Relaxed structures: Fm-3m Co2MnGa(110) on Im-3m W(110)

2 cells of Co2MnGa(110) on 6 of W(110), with [001] along [1-1-1]; the film is strained by −3.3% and −3.3% in the plane and +3.7% along its normal. The learned potential PET-MAD placed the film on the substrate, for up to three pairs of terminations. DFT then relaxed up to 6 Å on each side of the interface, with the rest of the substrate held and the rest of the film rigid, and the same atoms of each slab alone.

The interface (24 Co, 12 Ga, 12 Mn and 36 W atoms), relaxed in r2SCAN+rVV10:
84
Lattice="-5.4713 0 0 0 -7.7376 0 0 0 38.4" pbc="T T F"
W -4.559 -6.445 7.364
W -1.823 -6.445 7.364
W -5.47 -3.866 7.364
W -2.735 -3.866 7.364
W -3.647 -1.287 7.364
W -0.911 -1.287 7.364
W -5.47 -7.736 9.515
W -2.734 -7.736 9.515
W -3.646 -5.157 9.515
W -0.911 -5.157 9.515
W -4.558 -2.578 9.515
W -1.823 -2.578 9.515
W -4.559 -6.448 11.743
W -1.824 -6.448 11.743
W -2.736 -3.869 11.743
W 0 -3.869 11.743
W -3.647 -1.29 11.743
W -0.912 -1.29 11.743
W -3.649 -5.159 13.979
W -0.913 -5.157 13.976
W -4.559 -2.579 13.974
W -1.824 -2.579 13.974
W -5.47 0 13.976
W -2.734 0.001 13.979
W -4.562 -6.445 16.213
W -1.821 -6.45 16.213
W -5.464 -3.869 16.209
W -2.727 -3.873 16.208
W -3.655 -1.284 16.208
W -0.918 -1.288 16.209
W -3.58 -5.131 18.437
W -0.826 -5.114 18.438
W -4.556 -2.57 18.436
W -1.824 -2.585 18.436
W -2.803 -0.025 18.438
W -0.086 -0.042 18.439
Co -4.622 -4.495 20.594
Co -1.875 -4.501 20.597
Co -4.5 -0.643 20.597
Co -1.754 -0.65 20.595
Mn -0.451 -6.441 20.722
Mn -0.453 -2.572 20.721
Ga -3.187 -6.441 20.785
Ga -3.188 -2.572 20.8
Ga -0.465 -4.505 22.728
Ga -0.439 -0.64 22.729
Co -4.56 -6.441 22.753
Co -1.815 -6.441 22.753
Mn -3.202 -4.505 22.751
Co -4.562 -2.573 22.77
Co -1.813 -2.572 22.77
Mn -3.173 -0.639 22.751
Ga -3.187 -6.44 24.802
Mn -0.452 -6.44 24.802
Co -4.565 -4.506 24.79
Co -1.814 -4.506 24.786
Ga -3.187 -2.571 24.807
Mn -0.452 -2.572 24.804
Co -4.56 -0.637 24.787
Co -1.81 -0.637 24.791
Co -4.555 -6.442 26.837
Co -1.82 -6.442 26.837
Mn -3.187 -4.507 26.837
Ga -0.452 -4.507 26.837
Co -4.555 -2.573 26.837
Co -1.82 -2.573 26.837
Mn -3.187 -0.638 26.837
Ga -0.452 -0.638 26.837
Ga -3.187 -6.442 28.912
Mn -0.452 -6.442 28.912
Co -4.555 -4.507 28.912
Co -1.82 -4.507 28.912
Ga -3.187 -2.573 28.912
Mn -0.452 -2.573 28.912
Co -4.555 -0.638 28.912
Co -1.82 -0.638 28.912
Co -4.555 -6.442 30.986
Co -1.82 -6.442 30.986
Mn -3.187 -4.507 30.986
Ga -0.452 -4.507 30.986
Co -4.555 -2.573 30.986
Co -1.82 -2.573 30.986
Mn -3.187 -0.638 30.986
Ga -0.452 -0.638 30.986

The strained slab of Fm-3m Co2MnGa(110) alone (24 Co, 12 Ga and 12 Mn atoms), relaxed in r2SCAN+rVV10:
48
Lattice="-5.4713 0 0 0 -7.7376 0 0 0 24" pbc="T T F"
Ga -3.187 -6.438 6.908
Mn -0.452 -6.437 6.94
Co -4.513 -4.503 6.873
Co -1.862 -4.503 6.873
Ga -3.187 -2.569 6.908
Mn -0.452 -2.569 6.94
Co -4.513 -0.634 6.873
Co -1.862 -0.634 6.873
Mn -3.187 -4.503 8.931
Ga -0.452 -4.503 8.94
Mn -3.187 -0.634 8.931
Ga -0.452 -0.634 8.94
Co -4.555 -6.438 8.961
Co -1.82 -6.438 8.961
Co -4.555 -2.569 8.961
Co -1.82 -2.569 8.961
Ga -3.187 -6.437 10.999
Mn -0.452 -6.437 11.003
Co -4.563 -4.503 10.996
Co -1.811 -4.503 10.996
Ga -3.187 -2.569 10.999
Mn -0.452 -2.569 11.003
Co -4.563 -0.634 10.996
Co -1.811 -0.634 10.996
Co -4.555 -6.438 13.037
Co -1.819 -6.438 13.037
Mn -3.187 -4.503 13.037
Ga -0.452 -4.503 13.037
Co -4.555 -2.569 13.037
Co -1.819 -2.569 13.037
Mn -3.187 -0.634 13.037
Ga -0.452 -0.634 13.037
Ga -3.187 -6.438 15.112
Mn -0.452 -6.438 15.112
Co -4.555 -4.503 15.112
Co -1.819 -4.503 15.112
Ga -3.187 -2.569 15.112
Mn -0.452 -2.569 15.112
Co -4.555 -0.634 15.112
Co -1.819 -0.634 15.112
Co -4.555 -6.438 17.186
Co -1.819 -6.438 17.186
Mn -3.187 -4.503 17.186
Ga -0.452 -4.503 17.186
Co -4.555 -2.569 17.186
Co -1.819 -2.569 17.186
Mn -3.187 -0.634 17.186
Ga -0.452 -0.634 17.186
